Relaxed point defects in TaSb17Li6O48 (C2)

Each is one defect in a periodic cell, named by the atoms that it adds and removes. Nearby atoms may have rearranged, and its site needn't be the most stable one. Unless it was free, the lattice is the bulk crystal's, which may come from another functional.

One O vacancy (Li6O47Sb17Ta, charge +2), loosely relaxed in r2SCAN:
71
Lattice="0.3258 0 -9.308 -9.3143 0 -0.0091 -4.6572 9.2846 -0.0045" pbc="T T T"
Sb -4.399 1.502 -9.253
Sb -4.403 7.6 -9.244
O -0.484 0.038 -8.525
O -9.866 6.261 -8.455
O -5.305 3.119 -8.425
O -5.313 6.088 -8.372
O -9.933 9.278 -8.351
O -7.856 1.792 -7.99
O -2.885 4.641 -7.964
O -7.538 7.842 -7.988
O -2.942 1.546 -7.92
O -7.842 4.539 -7.802
O -12.333 7.639 -7.845
Sb -1.983 0.05 -7.079
Sb -11.395 6.155 -6.993
Li -6.733 6.224 -6.953
Sb -6.779 3.091 -6.942
Li -2.215 3.096 -6.853
Li -11.388 9.222 -6.925
O -10.443 4.646 -6.156
O -5.764 7.829 -6.172
O -1.179 1.543 -6.09
O -5.846 1.589 -6.135
O -10.531 7.653 -6.06
O -5.917 4.579 -6.04
O -3.562 3.128 -5.563
O -3.586 6.132 -5.552
O -8.179 6.196 -5.592
O -8.214 9.28 -5.579
O -8.154 0.085 -5.499
O -8.22 3.053 -5.457
Sb -4.439 1.6 -4.714
Sb -9.124 4.72 -4.682
Sb -9.13 7.649 -4.688
Sb -4.449 7.813 -4.719
Sb -9.212 1.473 -4.602
Sb -4.526 4.56 -4.63
O -5.387 0.029 -3.803
O -5.422 3.018 -3.756
O -10.083 6.161 -3.772
O -5.39 6.209 -3.815
O -5.471 9.226 -3.774
O -10.07 3.118 -3.729
O -3.057 1.588 -3.267
O -7.763 4.705 -3.262
O -12.376 7.733 -3.35
O -7.801 7.688 -3.252
O -3.157 4.583 -3.196
O -8.005 1.434 -2.976
Li -6.847 3.118 -2.394
Sb -6.858 6.206 -2.382
Sb -11.504 9.183 -2.4
Li -6.951 9.242 -2.351
Sb -2.282 3.091 -2.309
Li -11.596 6.182 -2.334
O -6.01 4.7 -1.45
O -10.579 7.747 -1.481
O -6.062 7.679 -1.385
O -6.305 1.438 -1.217
O -1.283 1.79 -1.188
O -10.78 4.547 -1.226
O -3.793 0.117 -0.968
O -12.966 9.008 -0.97
O -3.826 3.054 -0.914
O -8.381 3.246 -0.909
O -3.743 6.194 -0.896
O -8.355 6.263 -0.913
Ta -8.885 1.467 -0.42
Sb -9.241 4.756 -0.081
Sb -4.644 4.697 -0.028
Sb -9.282 7.89 -0.025

One Li vacancy (Li5O48Sb17Ta, charge -1), loosely relaxed in r2SCAN:
71
Lattice="0.3258 0 -9.308 -9.3143 0 -0.0091 -4.6572 9.2846 -0.0045" pbc="T T T"
Ta -9.048 1.681 -9.26
Sb -4.327 4.719 -9.309
Sb -8.989 7.823 -9.315
O -9.883 6.185 -8.458
O -5.296 0.004 -8.421
O -9.91 3.11 -8.427
O -5.251 3.093 -8.447
O -5.286 6.196 -8.422
O -5.244 9.243 -8.434
O -2.966 1.466 -7.926
O -7.634 1.655 -7.894
O -7.621 4.58 -7.919
O -2.977 4.702 -7.921
O -12.268 7.659 -7.91
O -7.643 7.791 -7.892
Sb -2.08 0.014 -6.989
Sb -6.724 3.095 -6.976
Sb -11.395 6.141 -6.999
Li -6.742 6.203 -6.995
Li -11.396 9.271 -6.995
O -1.178 1.466 -6.068
O -5.861 1.594 -6.064
O -5.867 4.598 -6.076
O -10.496 4.703 -6.068
O -10.514 7.662 -6.089
O -5.869 7.789 -6.061
O -3.565 3.088 -5.56
O -8.191 6.192 -5.563
O -12.852 9.275 -5.582
O -8.226 3.097 -5.531
O -3.589 6.18 -5.539
O -8.248 9.283 -5.539
Sb -9.152 1.467 -4.675
Sb -4.495 1.623 -4.661
Sb -4.484 4.554 -4.671
Sb -9.156 4.718 -4.671
Sb -9.155 7.663 -4.669
Sb -4.49 7.808 -4.669
O -10.051 3.091 -3.779
O -5.397 6.179 -3.788
O -10.065 9.282 -3.785
O -5.448 3.1 -3.741
O -10.083 6.193 -3.74
O -5.418 9.276 -3.732
O -7.783 1.484 -3.259
O -7.78 7.683 -3.257
O -12.43 7.779 -3.274
O -3.139 1.595 -3.247
O -3.127 4.598 -3.241
O -7.793 4.698 -3.245
Sb -2.259 3.096 -2.351
Li -2.243 0.001 -2.336
Li -6.897 3.088 -2.342
Li -11.554 6.193 -2.341
Sb -6.893 6.191 -2.346
Sb -11.583 9.273 -2.32
O -6.013 1.485 -1.426
O -1.374 1.657 -1.407
O -10.661 4.578 -1.428
O -6.027 4.696 -1.416
O -6.015 7.68 -1.431
O -10.664 7.781 -1.433
O -8.377 3.06 -0.912
O -3.758 3.098 -0.901
O -8.392 6.2 -0.894
O -3.721 6.185 -0.94
O -13.053 9.26 -0.9
O -8.37 9.279 -0.934
Sb -4.648 1.474 -0.006
Sb -9.291 4.58 -0.031
Sb -4.641 7.663 -0.014

One Ta vacancy (Li6O48Sb17, charge -5), loosely relaxed in r2SCAN:
71
Lattice="0.3258 0 -9.308 -9.3143 0 -0.0091 -4.6572 9.2846 -0.0045" pbc="T T T"
O -5.313 6.228 -8.461
O -9.972 9.261 -8.466
O -5.204 3.117 -8.443
O -9.921 6.207 -8.438
O -5.312 9.157 -8.383
O -10.122 3.266 -8.208
O -7.61 1.674 -7.883
O -7.616 4.605 -7.903
O -12.312 7.68 -7.855
O -3.052 1.465 -7.829
O -3.077 4.739 -7.812
O -7.708 7.774 -7.83
Li -6.834 0.081 -7.084
Sb -6.682 9.262 -7.052
Sb -6.769 3.065 -7.042
Li -2.124 3.096 -6.96
Sb -11.355 6.198 -7.043
Li -6.767 6.167 -7.029
O -5.863 4.564 -6.075
O -1.274 1.462 -5.988
O -5.824 1.588 -6.04
O -10.608 4.747 -5.966
O -10.548 7.691 -6.039
O -5.92 7.762 -5.993
O -3.553 3.106 -5.566
O -8.263 6.194 -5.62
O -12.917 9.28 -5.617
O -8.234 9.259 -5.552
O -8.247 3.113 -5.509
O -3.597 6.191 -5.542
Sb -9.15 1.48 -4.664
Sb -4.494 1.609 -4.659
Sb -4.493 4.568 -4.659
Sb -9.152 4.72 -4.663
Sb -9.151 7.681 -4.663
Sb -4.495 7.801 -4.657
O -10.055 3.111 -3.816
O -5.435 3.107 -3.753
O -5.391 6.191 -3.774
O -10.069 9.26 -3.774
O -10.042 6.195 -3.708
O -5.384 9.283 -3.708
O -7.693 4.75 -3.363
O -7.714 1.463 -3.329
O -3.164 1.588 -3.28
O -7.754 7.691 -3.288
O -12.385 7.763 -3.331
O -3.124 4.564 -3.243
Li -6.862 3.103 -2.36
Sb -2.219 3.065 -2.277
Li -11.537 6.168 -2.297
Sb -6.946 6.2 -2.284
Sb -11.622 9.263 -2.272
Li -2.161 0.082 -2.228
O -5.938 1.469 -1.489
O -5.907 4.742 -1.507
O -5.99 7.68 -1.472
O -10.599 7.772 -1.494
O -1.389 1.672 -1.426
O -10.681 4.603 -1.428
O -8.172 3.266 -1.121
O -3.784 3.116 -0.873
O -8.381 6.207 -0.888
O -3.676 6.228 -0.855
O -12.996 9.161 -0.944
O -8.336 9.258 -0.865
Sb -4.657 1.461 -0.005
Sb -9.312 4.145 -0.01
Sb -4.656 4.76 -0.004
Sb -9.316 7.748 -0.009
Sb -4.657 7.781 -0.004

One Ta vacancy (Li6O48Sb17, charge -4, atomic moments summing to 0.8 μB), loosely relaxed in r2SCAN:
71
Lattice="0.3258 0 -9.308 -9.3143 0 -0.0091 -4.6572 9.2846 -0.0045" pbc="T T T"
Sb -4.332 7.771 -9.312
O -9.974 9.263 -8.463
O -5.208 3.118 -8.443
O -9.911 6.18 -8.446
O -5.299 6.22 -8.441
O -5.309 9.154 -8.385
O -10.066 3.208 -8.253
O -7.636 1.706 -7.899
O -7.622 4.609 -7.91
O -12.297 7.671 -7.868
O -3.041 1.472 -7.838
O -3.032 4.719 -7.846
O -7.71 7.77 -7.834
Li -6.85 0.08 -7.097
Sb -6.68 9.261 -7.052
Sb -6.76 3.069 -7.026
Li -2.117 3.088 -6.964
Sb -11.365 6.196 -7.032
Li -6.765 6.179 -7.024
O -5.868 4.567 -6.078
O -10.536 7.683 -6.051
O -1.265 1.471 -5.999
O -5.826 1.591 -6.044
O -10.576 4.726 -6.008
O -5.92 7.762 -5.991
O -3.552 3.104 -5.564
O -8.248 6.191 -5.604
O -12.914 9.28 -5.619
O -8.248 3.113 -5.512
O -3.596 6.183 -5.544
O -8.231 9.263 -5.549
Sb -9.15 1.476 -4.665
Sb -4.491 1.604 -4.657
Sb -4.495 4.565 -4.661
Sb -9.151 4.721 -4.664
Sb -9.151 7.681 -4.663
Sb -4.495 7.805 -4.657
O -10.057 3.113 -3.812
O -5.431 3.104 -3.752
O -5.392 6.183 -3.772
O -10.068 9.265 -3.774
O -0.732 0 -3.701
O -10.059 6.19 -3.725
O -7.724 1.47 -3.319
O -3.155 1.593 -3.268
O -7.718 4.732 -3.331
O -7.767 7.685 -3.274
O -12.384 7.764 -3.334
O -3.123 4.573 -3.243
Li -6.875 3.092 -2.362
Sb -2.23 3.078 -2.293
Li -11.542 6.183 -2.304
Sb -6.937 6.197 -2.296
Sb -11.625 9.263 -2.272
Li -2.137 0.085 -2.21
O -5.95 1.475 -1.48
O -5.959 4.716 -1.471
O -6.006 7.672 -1.458
O -10.595 7.77 -1.491
O -1.342 1.721 -1.404
O -10.688 4.614 -1.415
O -8.231 3.226 -1.087
O -3.777 3.116 -0.875
O -8.391 6.183 -0.883
O -3.694 6.221 -0.878
O -13 9.156 -0.942
O -8.331 9.266 -0.865
Sb -4.66 1.463 -0.004
Sb -9.315 4.285 -0.01
Sb -4.657 4.762 -0.005
Sb -9.314 7.758 -0.01

One Sb vacancy (Li6O48Sb16Ta, charge -5), loosely relaxed in r2SCAN:
71
Lattice="0.3258 0 -9.308 -9.3143 0 -0.0091 -4.6572 9.2846 -0.0045" pbc="T T T"
Ta -8.992 1.969 -9.314
Sb -4.335 4.723 -9.309
Sb -8.989 7.687 -9.316
O -5.308 6.213 -8.454
O -5.204 3.066 -8.443
O -9.967 6.312 -8.386
O -9.952 9.246 -8.448
O -5.273 9.244 -8.428
O -10.03 2.994 -8.311
O -7.609 1.582 -7.873
O -7.576 4.537 -7.872
O -7.658 7.79 -7.85
O -3.028 1.46 -7.847
O -3.048 4.72 -7.832
O -12.361 7.705 -7.836
Li -6.815 6.111 -7.07
Sb -11.34 6.214 -7.058
Li -6.76 0.033 -7.021
Sb -6.772 3.118 -7.039
Li -2.07 3.107 -7.009
Sb -6.702 9.262 -7.038
O -5.855 1.627 -6.062
O -1.254 1.453 -6.009
O -5.823 4.599 -6.033
O -10.583 4.726 -6.001
O -10.573 7.714 -6.001
O -5.887 7.779 -6.034
O -3.55 3.082 -5.57
O -8.258 6.194 -5.607
O -12.9 9.279 -5.599
O -3.592 0.002 -5.546
O -8.249 3.079 -5.507
O -3.574 6.216 -5.548
Sb -9.151 1.471 -4.663
Sb -4.495 1.626 -4.657
Sb -4.495 4.577 -4.658
Sb -9.155 4.712 -4.658
Sb -9.151 7.676 -4.663
Sb -4.495 7.789 -4.657
O -5.398 0.002 -3.771
O -10.055 3.075 -3.818
O -5.416 6.217 -3.766
O -5.442 3.083 -3.746
O -10.048 6.2 -3.717
O -5.403 9.281 -3.725
O -7.734 1.453 -3.308
O -3.135 1.627 -3.253
O -3.17 4.598 -3.28
O -7.724 4.726 -3.32
O -7.729 7.714 -3.326
O -12.418 7.779 -3.289
Li -2.229 0.033 -2.296
Li -6.922 3.108 -2.304
Sb -2.219 3.118 -2.276
Li -11.487 6.111 -2.258
Sb -6.963 6.215 -2.268
Sb -11.603 9.263 -2.286
O -5.958 1.461 -1.471
O -10.708 4.537 -1.474
O -5.945 4.719 -1.48
O -5.938 7.703 -1.491
O -10.648 7.789 -1.472
O -1.39 1.581 -1.434
O -8.275 2.982 -1.014
O -3.785 3.07 -0.872
O -3.681 6.208 -0.858
O -8.331 6.317 -0.937
O -13.031 9.244 -0.897
O -8.352 9.244 -0.878
Sb -4.656 1.426 -0.004
Sb -4.656 7.717 -0.005

One Sb vacancy (Li6O48Sb16Ta, charge -4, atomic moments summing to 0.8 μB), loosely relaxed in r2SCAN:
71
Lattice="0.3258 0 -9.308 -9.3143 0 -0.0091 -4.6572 9.2846 -0.0045" pbc="T T T"
Sb -4.334 4.727 -9.311
Sb -4.334 7.716 -9.311
O -5.317 6.206 -8.455
O -5.215 3.074 -8.444
O -9.965 6.314 -8.386
O -9.946 9.254 -8.437
O -5.27 9.261 -8.432
O -10.017 3.004 -8.325
O -3.004 1.477 -7.864
O -7.62 1.589 -7.88
O -7.632 4.488 -7.908
O -7.651 7.796 -7.857
O -3.037 4.717 -7.839
O -12.369 7.704 -7.834
Li -6.842 6.109 -7.092
Sb -11.339 6.219 -7.057
Li -6.762 0.024 -7.02
Sb -6.756 3.104 -7.021
Li -2.092 3.123 -6.988
Sb -6.704 9.266 -7.032
O -5.856 1.617 -6.063
O -1.235 1.472 -6.034
O -5.832 4.594 -6.048
O -10.574 4.722 -6.012
O -10.575 7.713 -5.995
O -5.879 7.786 -6.039
O -8.233 0.001 -5.587
O -3.552 3.087 -5.567
O -8.257 6.192 -5.609
O -3.59 0.009 -5.547
O -8.249 3.083 -5.515
O -3.576 6.208 -5.544
Sb -9.151 1.471 -4.663
Sb -4.495 1.625 -4.658
Sb -4.493 4.583 -4.659
Sb -9.154 4.717 -4.659
Sb -9.152 7.677 -4.661
Sb -4.495 7.795 -4.657
O -5.399 0.008 -3.769
O -10.055 3.081 -3.809
O -5.437 3.09 -3.751
O -5.413 6.208 -3.771
O -0.756 0.004 -3.729
O -10.049 6.194 -3.711
O -7.748 1.469 -3.288
O -3.135 1.617 -3.253
O -3.156 4.593 -3.27
O -7.731 4.72 -3.31
O -7.727 7.713 -3.33
O -12.427 7.784 -3.282
Li -2.228 0.025 -2.295
Li -6.893 3.119 -2.33
Sb -2.237 3.104 -2.294
Sb -6.964 6.218 -2.268
Sb -11.599 9.264 -2.292
Li -11.466 6.106 -2.229
O -5.977 1.472 -1.459
O -5.954 4.715 -1.475
O -5.935 7.704 -1.492
O -10.655 7.793 -1.465
O -1.378 1.588 -1.426
O -10.68 4.482 -1.419
O -8.27 2.979 -1.005
O -3.779 3.073 -0.871
O -3.68 6.207 -0.858
O -8.333 6.317 -0.935
O -13.036 9.261 -0.892
O -8.356 9.253 -0.886
Sb -4.657 1.427 -0.004
Ta -9.307 1.918 -0.017
Sb -9.314 7.697 -0.009

One interstitial O atom (Li6O49Sb17Ta, charge -2), loosely relaxed in r2SCAN:
73
Lattice="0.3258 0 -9.308 -9.3143 0 -0.0091 -4.6572 9.2846 -0.0045" pbc="T T T"
Sb -8.979 7.799 -9.296
Ta -9.117 1.539 -9.084
O -5.548 8.988 -8.895
O -5.289 6.142 -8.5
O -9.89 6.165 -8.469
O -5.178 3.087 -8.437
O -9.929 3.196 -8.397
O -9.931 9.28 -8.419
O -7.376 1.676 -8.135
O -7.589 4.584 -7.958
O -12.326 7.642 -7.969
O -2.935 1.485 -7.949
O -2.989 4.672 -7.936
O -7.674 7.801 -7.833
O -9.525 1.067 -7.251
Sb -11.426 6.158 -7.051
Li -6.767 0.001 -7.037
Sb -1.93 0.041 -7.043
Sb -6.718 3.084 -7.024
Li -2.119 3.066 -6.958
Li -6.752 6.199 -7.024
O -5.885 1.589 -6.066
O -5.891 4.584 -6.089
O -10.575 4.67 -6.085
O -10.567 7.635 -6.117
O -5.821 7.776 -6.082
O -8.299 3.054 -5.613
O -3.624 3.076 -5.645
O -8.246 6.14 -5.612
O -3.592 6.141 -5.563
O -8.347 9.214 -5.605
O -1.706 1.424 -5.545
O -12.802 9.214 -5.506
Sb -9.23 1.408 -4.741
Sb -4.473 1.559 -4.688
Sb -4.511 4.514 -4.684
Sb -9.188 4.673 -4.705
Sb -9.185 7.638 -4.713
Sb -4.476 7.754 -4.638
O -5.44 3.044 -3.778
O -10.035 3.084 -3.769
O -5.423 6.109 -3.844
O -10.105 6.155 -3.784
O -10.095 9.242 -3.792
O -5.368 9.194 -3.677
O -7.823 1.459 -3.305
O -3.122 4.534 -3.294
O -7.813 4.63 -3.298
O -7.813 7.623 -3.309
O -3.179 1.572 -3.215
O -12.422 7.705 -3.243
Sb -6.931 6.118 -2.411
Li -11.53 6.159 -2.358
Li -6.995 3.02 -2.319
Sb -2.23 3.059 -2.346
Li -6.866 9.247 -2.307
Sb -11.608 9.266 -2.341
O -5.934 7.542 -1.637
O -6.01 1.472 -1.456
O -10.685 4.588 -1.464
O -6.055 4.63 -1.464
O -10.672 7.78 -1.414
O -1.422 1.644 -1.332
O -3.683 6.099 -0.973
O -8.472 3.001 -0.918
O -3.762 3.074 -0.925
O -8.388 6.18 -0.919
O -13.051 9.237 -0.908
O -8.38 9.245 -0.948
Sb -9.28 4.531 -0.082
Sb -4.672 4.668 -0.059
Sb -4.656 7.596 -0.143
Sb -4.652 1.445 -0.034

One interstitial O atom (Li6O49Sb17Ta, charge -1, atomic moments summing to 0.9 μB), loosely relaxed in r2SCAN:
73
Lattice="0.3258 0 -9.308 -9.3143 0 -0.0091 -4.6572 9.2846 -0.0045" pbc="T T T"
Sb -8.989 7.785 -9.313
Ta -9.146 1.563 -9.134
O -5.435 8.995 -8.809
O -9.886 6.154 -8.472
O -5.271 6.151 -8.497
O -5.205 3.061 -8.445
O -9.941 3.187 -8.411
O -9.932 9.265 -8.422
O -7.475 1.64 -8.077
O -7.593 4.562 -7.968
O -12.293 7.635 -7.982
O -2.95 1.47 -7.934
O -2.995 4.666 -7.927
O -7.676 7.764 -7.86
O -0.38 1.079 -7.212
Sb -6.73 3.068 -7.023
Li -2.147 3.095 -6.988
Sb -11.417 6.155 -7.046
Li -6.742 6.177 -7.033
Li -11.411 9.264 -7.033
Sb -6.691 9.271 -7.028
O -5.9 1.573 -6.065
O -5.897 4.571 -6.094
O -10.572 4.667 -6.08
O -10.553 7.642 -6.114
O -5.858 7.785 -6.06
O -1.59 1.525 -5.613
O -8.301 3.046 -5.605
O -3.634 3.064 -5.649
O -8.24 6.142 -5.621
O -3.601 6.157 -5.575
O -8.303 9.24 -5.596
O -12.839 9.248 -5.526
Sb -4.511 1.579 -4.677
Sb -4.509 4.524 -4.699
Sb -9.18 4.68 -4.701
Sb -9.173 7.634 -4.711
Sb -9.175 1.436 -4.644
Sb -4.484 7.768 -4.646
O -5.44 3.064 -3.764
O -5.413 6.123 -3.84
O -10.097 6.16 -3.782
O -10.078 9.243 -3.8
O -10.012 3.092 -3.731
O -5.384 9.222 -3.682
O -7.771 1.468 -3.276
O -3.138 1.576 -3.274
O -3.116 4.542 -3.312
O -7.801 4.639 -3.3
O -7.799 7.632 -3.312
O -12.423 7.726 -3.259
Sb -2.249 3.071 -2.353
Sb -6.919 6.126 -2.407
Li -11.53 6.152 -2.379
Li -6.971 3.033 -2.306
Li -6.887 9.243 -2.326
Sb -11.586 9.254 -2.329
O -5.946 7.565 -1.607
O -5.991 1.461 -1.458
O -10.684 4.58 -1.464
O -6.061 4.633 -1.453
O -10.672 7.76 -1.426
O -1.438 1.638 -1.347
O -3.68 6.072 -0.989
O -8.48 2.98 -0.92
O -3.762 3.063 -0.918
O -8.39 6.174 -0.925
O -13.044 9.239 -0.93
O -8.363 9.234 -0.935
Sb -4.615 7.58 -0.157
Sb -9.281 4.533 -0.088
Sb -4.651 1.432 -0.034
Sb -4.68 4.659 -0.048

One interstitial Li atom (Li7O48Sb17Ta, charge +1), loosely relaxed in r2SCAN:
73
Lattice="0.3258 0 -9.308 -9.3143 0 -0.0091 -4.6572 9.2846 -0.0045" pbc="T T T"
Sb -9.058 4.583 -9.272
Sb -4.351 4.701 -9.306
O -9.935 2.994 -8.49
O -5.284 3.077 -8.457
O -9.953 6.215 -8.457
O -9.941 9.258 -8.454
O -5.277 9.265 -8.475
O -5.325 6.161 -8.426
O -7.661 1.589 -7.905
O -7.711 4.551 -7.854
O -2.995 4.692 -7.876
O -7.66 7.758 -7.881
O -3.024 1.494 -7.849
O -12.379 7.725 -7.834
Li -8.631 0.116 -7.121
Sb -6.763 3.065 -6.978
Li -2.065 3.077 -6.989
Sb -11.435 6.193 -6.983
Li -6.737 6.172 -6.986
Sb -6.782 9.265 -7.014
Li -11.049 9.259 -6.949
O -1.072 1.413 -6.143
O -5.815 1.592 -6.102
O -5.856 4.564 -6.11
O -10.476 4.694 -6.144
O -10.499 7.659 -6.085
O -5.744 7.829 -6.143
O -8.235 3.055 -5.5
O -3.517 3.085 -5.536
O -8.171 6.195 -5.542
O -3.59 6.178 -5.509
O -8.232 9.263 -5.52
O -8.125 0.007 -5.404
Sb -4.493 1.612 -4.661
Sb -4.517 4.549 -4.674
Sb -9.151 4.711 -4.692
Sb -9.19 1.473 -4.576
Sb -9.163 7.639 -4.641
Sb -4.515 7.785 -4.603
O -10.119 3.107 -3.818
O -5.475 3.075 -3.787
O -10.133 6.156 -3.788
O -5.455 6.167 -3.81
O -10.094 9.277 -3.809
O -5.505 9.259 -3.751
O -3.175 1.591 -3.226
O -3.192 4.605 -3.221
O -7.824 4.664 -3.241
O -7.841 7.66 -3.2
O -12.478 7.75 -3.207
O -7.884 1.479 -3.114
Li -6.863 3.087 -2.363
Sb -2.304 3.113 -2.356
Sb -6.935 6.148 -2.333
Li -11.564 6.174 -2.329
Sb -11.56 9.241 -2.332
Li -6.942 9.268 -2.339
O -1.315 1.662 -1.516
O -5.994 4.675 -1.454
O -6.036 7.649 -1.455
O -10.616 7.765 -1.474
O -6.029 1.466 -1.421
O -10.686 4.569 -1.423
O -3.667 0.013 -0.882
O -3.744 3.081 -0.859
O -8.336 3.159 -0.896
O -8.407 6.159 -0.851
O -3.693 6.174 -0.863
O -13.046 9.207 -0.885
Ta -9.241 1.679 -0.194
Sb -4.665 1.466 -0.007
Sb -4.702 7.631 -0.03
Sb -9.29 7.806 -0.038

One interstitial Ta atom (Li6O48Sb17Ta2, charge +5), loosely relaxed in r2SCAN:
73
Lattice="0.3258 0 -9.308 -9.3143 0 -0.0091 -4.6572 9.2846 -0.0045" pbc="T T T"
Sb -8.959 7.814 -9.278
Sb -4.36 7.649 -9.224
O -10.093 3.088 -8.827
O -0.578 0.061 -8.515
O -5.188 3.085 -8.452
O -9.917 6.155 -8.509
O -5.272 0.028 -8.439
O -5.306 6.11 -8.427
O -2.914 1.516 -7.865
O -2.928 4.659 -7.882
O -12.354 7.712 -7.786
O -7.656 7.72 -7.83
O -8.042 1.847 -7.748
O -8.057 4.362 -7.71
Li -3.591 3.093 -7.173
Sb -6.716 9.224 -7.073
Ta -9.708 2.999 -7.031
Sb -6.628 3.074 -7.008
Sb -11.417 6.206 -7.028
Li -6.687 6.207 -6.913
Li -11.342 9.23 -6.92
O -5.744 1.577 -6.187
O -5.787 4.578 -6.161
O -10.409 7.616 -6.16
O -5.713 7.834 -6.165
O -1.056 1.49 -6.055
O -10.344 4.59 -6.132
O -3.501 0.002 -5.535
O -8.252 3.062 -5.469
O -8.115 6.113 -5.489
O -3.514 6.142 -5.516
O -8.088 0.11 -5.383
O -3.473 3.099 -5.425
Sb -9.08 7.646 -4.703
Sb -4.416 7.803 -4.686
Sb -4.48 1.587 -4.642
Sb -4.529 4.568 -4.619
Sb -9.064 4.756 -4.454
Sb -9.11 1.408 -4.353
O -5.415 6.211 -3.859
O -10.071 9.258 -3.864
O -10.082 3.092 -3.8
O -5.534 3.052 -3.847
O -10.155 6.208 -3.831
O -5.511 9.2 -3.777
O -3.187 1.579 -3.181
O -3.233 4.617 -3.169
O -7.807 7.663 -3.215
O -12.431 7.767 -3.23
O -7.763 4.679 -3.069
O -7.962 1.442 -2.8
Sb -2.316 3.115 -2.382
Li -6.946 9.238 -2.352
Li -6.726 3.104 -2.297
Li -11.587 6.193 -2.349
Sb -6.798 6.244 -2.335
Sb -11.425 9.165 -2.329
O -1.237 1.652 -1.583
O -10.582 4.594 -1.617
O -5.926 1.446 -1.469
O -5.886 4.709 -1.508
O -10.512 7.707 -1.476
O -5.921 7.713 -1.434
O -3.667 3.085 -0.846
O -8.216 3.164 -0.836
O -8.252 6.238 -0.831
O -3.609 6.249 -0.818
O -12.87 9.132 -0.811
O -8.241 9.244 -0.844
Ta -9.09 1.528 -0.452
Sb -9.265 4.694 -0.228
Sb -4.582 1.431 -0.066
Sb -4.588 4.752 -0.08

One interstitial Sb atom (Li6O48Sb18Ta, charge +5), loosely relaxed in r2SCAN:
73
Lattice="0.3258 0 -9.308 -9.3143 0 -0.0091 -4.6572 9.2846 -0.0045" pbc="T T T"
Sb -8.957 7.833 -9.277
Sb -4.367 7.669 -9.215
O -10.079 3.087 -8.769
O -5.306 0.042 -8.474
O -0.557 0.114 -8.528
O -5.191 3.112 -8.526
O -9.909 6.171 -8.489
O -5.334 6.127 -8.446
O -2.969 1.497 -7.886
O -2.945 4.722 -7.908
O -7.918 1.845 -7.759
O -12.38 7.724 -7.759
O -7.651 7.767 -7.829
O -7.983 4.379 -7.696
Li -2.983 3.12 -7.091
Sb -6.699 9.278 -7.084
Sb -9.406 3.031 -7.002
Sb -6.469 3.091 -7.042
Sb -11.413 6.221 -7.022
Li -6.719 6.242 -6.921
Li -11.374 9.256 -6.94
O -5.727 1.557 -6.194
O -5.796 4.638 -6.157
O -10.406 7.647 -6.176
O -5.683 7.876 -6.206
O -1.058 1.595 -6.09
O -10.347 4.553 -6.138
O -3.489 0.032 -5.523
O -8.137 6.13 -5.473
O -3.514 6.161 -5.503
O -8.227 3.07 -5.384
O -3.524 3.13 -5.429
O -8.102 0.164 -5.342
Sb -9.09 7.68 -4.707
Sb -4.425 7.827 -4.697
Sb -4.494 1.609 -4.642
Sb -4.554 4.594 -4.612
Sb -9.12 4.79 -4.436
Sb -9.176 1.433 -4.329
O -5.575 3.069 -3.868
O -5.448 6.245 -3.874
O -10.208 6.251 -3.854
O -10.096 9.281 -3.867
O -10.126 3.122 -3.781
O -5.578 9.209 -3.817
O -3.208 1.6 -3.181
O -3.27 4.648 -3.158
O -7.846 7.676 -3.196
O -12.469 7.796 -3.218
O -7.813 4.71 -3.053
O -8.059 1.437 -2.729
Sb -2.356 3.143 -2.384
Li -6.978 9.249 -2.355
Li -6.751 3.131 -2.307
Li -11.613 6.22 -2.35
Sb -6.818 6.266 -2.325
Sb -11.441 9.17 -2.313
O -1.272 1.682 -1.585
O -10.619 4.615 -1.615
O -5.94 1.47 -1.491
O -5.876 4.733 -1.536
O -10.511 7.709 -1.481
O -5.941 7.742 -1.426
O -8.254 9.262 -0.859
O -3.675 3.107 -0.848
O -8.231 3.201 -0.839
O -8.267 6.234 -0.807
O -3.614 6.286 -0.82
O -12.865 9.14 -0.789
Ta -9.101 1.55 -0.509
Sb -9.314 4.698 -0.222
Sb -4.595 1.444 -0.078
Sb -4.59 4.786 -0.091

One interstitial Sb atom (Li6O48Sb18Ta, charge +3), loosely relaxed in r2SCAN:
73
Lattice="0.3258 0 -9.308 -9.3143 0 -0.0091 -4.6572 9.2846 -0.0045" pbc="T T T"
Sb -8.959 7.834 -9.275
Sb -4.373 7.673 -9.213
O -10.093 3.078 -8.785
O -5.302 0.042 -8.467
O -0.571 0.109 -8.532
O -5.177 3.117 -8.508
O -9.923 6.199 -8.489
O -5.337 6.133 -8.446
O -2.97 1.496 -7.895
O -2.951 4.728 -7.921
O -7.969 1.82 -7.793
O -12.387 7.732 -7.765
O -7.648 7.765 -7.836
O -8.015 4.381 -7.725
Li -3.021 3.123 -7.112
Sb -6.696 9.272 -7.076
Sb -9.423 3.02 -7.013
Sb -6.477 3.091 -7.014
Sb -11.41 6.233 -7.019
Li -6.712 6.242 -6.913
Li -11.374 9.255 -6.925
O -5.718 1.54 -6.179
O -10.409 7.673 -6.156
O -5.687 7.855 -6.19
O -1.069 1.579 -6.081
O -10.35 4.556 -6.14
O -5.778 4.654 -6.136
O -3.475 0.031 -5.521
O -8.144 6.143 -5.484
O -3.501 6.154 -5.497
O -8.108 0.136 -5.354
O -8.205 3.059 -5.412
O -3.524 3.125 -5.435
Sb -9.089 7.691 -4.705
Sb -4.423 7.809 -4.693
Sb -4.486 1.604 -4.639
Sb -4.548 4.596 -4.606
Sb -9.119 4.791 -4.446
Sb -9.17 1.425 -4.336
O -5.561 3.064 -3.857
O -5.439 0.008 -3.837
O -10.134 3.129 -3.776
O -5.446 6.245 -3.845
O -10.188 6.263 -3.84
O -5.557 9.193 -3.8
O -3.194 1.597 -3.19
O -3.263 4.645 -3.161
O -7.836 7.686 -3.203
O -12.462 7.794 -3.217
O -7.796 4.718 -3.076
O -8.042 1.434 -2.743
Sb -2.338 3.139 -2.384
Li -11.609 6.223 -2.353
Li -6.968 9.253 -2.353
Li -6.758 3.13 -2.312
Sb -6.818 6.272 -2.322
Sb -11.442 9.177 -2.31
O -1.263 1.664 -1.58
O -10.618 4.626 -1.617
O -5.947 1.475 -1.474
O -5.887 4.731 -1.524
O -10.521 7.714 -1.472
O -5.941 7.749 -1.421
O -3.664 3.104 -0.868
O -8.233 3.191 -0.858
O -8.267 9.261 -0.87
O -8.265 6.245 -0.827
O -3.628 6.291 -0.831
O -12.862 9.14 -0.788
Ta -9.091 1.548 -0.495
Sb -9.314 4.704 -0.222
Sb -4.594 1.451 -0.075
Sb -4.593 4.784 -0.09
